Relaxed structures: Pm-3m NdCd(110) on Fm-3m Cu(111)

4 cells of NdCd(110) on 15 of Cu(111), with [001] along [10-1]; the film is strained by +1.1% and −1.0% in the plane and +0.4% along its normal. The learned potential PET-MAD placed the film on the substrate, for up to three pairs of terminations. DFT then relaxed up to 6 Å on each side of the interface, with the rest of the substrate held and the rest of the film rigid, and the same atoms of each slab alone.

The interface (20 Cd, 90 Cu and 20 Nd atoms), relaxed in r2SCAN+rVV10:
130
Lattice="-7.5718 0 0 3.7859 -10.929 0 0 0 38.4" pbc="T T F"
Cu -2.523 -10.205 7.223
Cu 0.001 -10.205 7.223
Cu 2.524 -10.205 7.223
Cu -3.785 -8.019 7.223
Cu -1.261 -8.019 7.223
Cu 1.262 -8.019 7.223
Cu -5.047 -5.834 7.223
Cu -2.523 -5.834 7.223
Cu 0.001 -5.834 7.223
Cu -3.785 -3.648 7.223
Cu -1.261 -3.648 7.223
Cu 1.262 -3.648 7.223
Cu -5.047 -1.462 7.223
Cu -2.523 -1.462 7.223
Cu 0.001 -1.462 7.223
Cu -3.786 -9.477 9.251
Cu -1.262 -9.477 9.251
Cu 1.262 -9.477 9.251
Cu -2.524 -7.291 9.251
Cu 0 -7.291 9.251
Cu 2.524 -7.291 9.251
Cu -3.786 -5.106 9.251
Cu -1.262 -5.106 9.251
Cu 1.262 -5.106 9.251
Cu -5.048 -2.92 9.251
Cu -2.524 -2.92 9.251
Cu 0 -2.92 9.251
Cu -6.31 -0.734 9.251
Cu -3.786 -0.734 9.251
Cu -1.262 -0.734 9.251
Cu -3.781 -10.927 11.283
Cu -1.257 -10.927 11.283
Cu 1.267 -10.927 11.283
Cu -2.519 -8.741 11.283
Cu 0.005 -8.741 11.283
Cu 2.529 -8.741 11.283
Cu -3.781 -6.555 11.283
Cu -1.257 -6.555 11.283
Cu 1.267 -6.555 11.283
Cu -5.043 -4.369 11.283
Cu -2.519 -4.369 11.283
Cu 0.005 -4.369 11.283
Cu -6.305 -2.184 11.283
Cu -3.781 -2.184 11.283
Cu -1.257 -2.184 11.283
Cu -0.006 -10.201 13.326
Cu 2.535 -10.205 13.325
Cu -3.769 -8.024 13.341
Cu -1.275 -8.02 13.341
Cu 1.266 -8.004 13.299
Cu -5.04 -5.824 13.344
Cu -0.007 -5.821 13.346
Cu -6.307 -3.647 13.341
Cu -5.058 -1.471 13.334
Cu -2.52 -1.468 13.308
Cu 0.012 -1.472 13.334
Cu -2.523 -10.217 13.354
Cu -2.525 -5.838 13.363
Cu -3.782 -3.651 13.356
Cu -1.262 -3.651 13.357
Cu 1.272 -9.445 15.311
Cu -5.012 -7.31 15.343
Cu -0.009 -7.311 15.34
Cu -3.794 -0.763 15.319
Cu -1.229 -0.766 15.326
Cu -3.759 -9.495 15.417
Cu -1.269 -9.491 15.413
Cu -3.771 -5.119 15.432
Cu -1.26 -5.12 15.435
Cu 1.27 -5.096 15.397
Cu -5.045 -2.938 15.42
Cu -2.514 -2.918 15.397
Cu 0.017 -2.943 15.42
Cu -6.3 -0.77 15.441
Cu -2.512 -7.317 15.46
Cu 1.275 -10.922 17.196
Cu 1.281 -6.631 17.29
Cu 0.045 -8.783 17.43
Cu 2.513 -8.78 17.438
Cu -3.807 -6.599 17.515
Cu -1.205 -6.606 17.512
Cu -5.024 -4.415 17.514
Cu 0.002 -4.426 17.522
Cu -2.515 -4.336 17.475
Cu -3.766 -2.156 17.465
Cu -1.254 -2.159 17.47
Cu -4.984 -0.02 17.457
Cu -0.03 -0.017 17.476
Cu -2.504 -8.785 17.618
Cu -6.297 -2.237 17.577
Cd -4.444 -3.091 19.839
Cd -0.513 -3.082 19.836
Cd -4.207 -8.507 19.877
Cd -0.762 -8.501 19.875
Nd 1.301 -5.878 19.923
Nd -2.477 -0.309 19.861
Nd -2.476 -5.736 19.999
Nd -6.264 -0.351 20.003
Nd 1.303 -8.54 22.572
Nd -6.268 -3.08 22.613
Nd -2.481 -3.049 22.583
Nd -2.48 -8.527 22.652
Cd -4.389 -5.802 22.705
Cd -0.572 -5.801 22.706
Cd -4.35 -0.334 22.694
Cd -0.61 -0.335 22.69
Cd -4.373 -8.529 25.342
Cd -0.587 -8.529 25.342
Nd -2.48 -5.797 25.342
Nd 1.306 -5.797 25.342
Cd -4.373 -3.064 25.342
Cd -0.587 -3.064 25.342
Nd -6.266 -0.332 25.342
Nd -2.48 -0.332 25.342
Nd -2.487 -8.53 28.065
Nd 1.299 -8.53 28.065
Nd -6.273 -3.066 28.065
Nd -2.487 -3.066 28.065
Cd -4.368 -5.792 28.343
Cd -0.583 -5.792 28.343
Cd -4.368 -0.328 28.343
Cd -0.583 -0.328 28.343
Cd -4.372 -8.526 30.788
Cd -0.586 -8.526 30.788
Cd -4.372 -3.061 30.788
Cd -0.586 -3.061 30.788
Nd -2.482 -5.796 31.045
Nd 1.303 -5.796 31.045
Nd -6.268 -0.332 31.045
Nd -2.482 -0.332 31.045

The strained slab of Pm-3m NdCd(110) alone (20 Cd and 20 Nd atoms), relaxed in r2SCAN+rVV10:
40
Lattice="-7.5718 0 0 3.7859 -10.929 0 0 0 25.6" pbc="T T F"
Cd -4.367 -8.541 7.441
Cd -0.581 -8.541 7.441
Cd -4.367 -3.076 7.441
Cd -0.581 -3.076 7.441
Nd -2.474 -5.809 7.463
Nd 1.312 -5.809 7.461
Nd -6.259 -0.345 7.46
Nd -2.474 -0.345 7.459
Nd -2.474 -8.543 10.074
Nd 1.312 -8.543 10.074
Cd -4.367 -5.809 10.087
Cd -0.58 -5.809 10.087
Nd -6.26 -3.078 10.074
Nd -2.474 -3.078 10.074
Cd -4.366 -0.344 10.085
Cd -0.581 -0.345 10.085
Cd -4.367 -8.544 12.792
Cd -0.581 -8.544 12.792
Nd -2.474 -5.812 12.792
Nd 1.312 -5.812 12.792
Cd -4.367 -3.079 12.792
Cd -0.581 -3.079 12.792
Nd -6.26 -0.347 12.792
Nd -2.474 -0.347 12.792
Nd -2.48 -8.545 15.515
Nd 1.306 -8.545 15.515
Nd -6.266 -3.081 15.515
Nd -2.48 -3.081 15.515
Cd -4.362 -5.807 15.793
Cd -0.576 -5.807 15.793
Cd -4.362 -0.343 15.793
Cd -0.576 -0.343 15.793
Cd -4.365 -8.541 18.238
Cd -0.579 -8.541 18.238
Cd -4.365 -3.076 18.238
Cd -0.579 -3.076 18.238
Nd -2.476 -5.811 18.495
Nd 1.31 -5.811 18.495
Nd -6.262 -0.347 18.495
Nd -2.476 -0.347 18.495
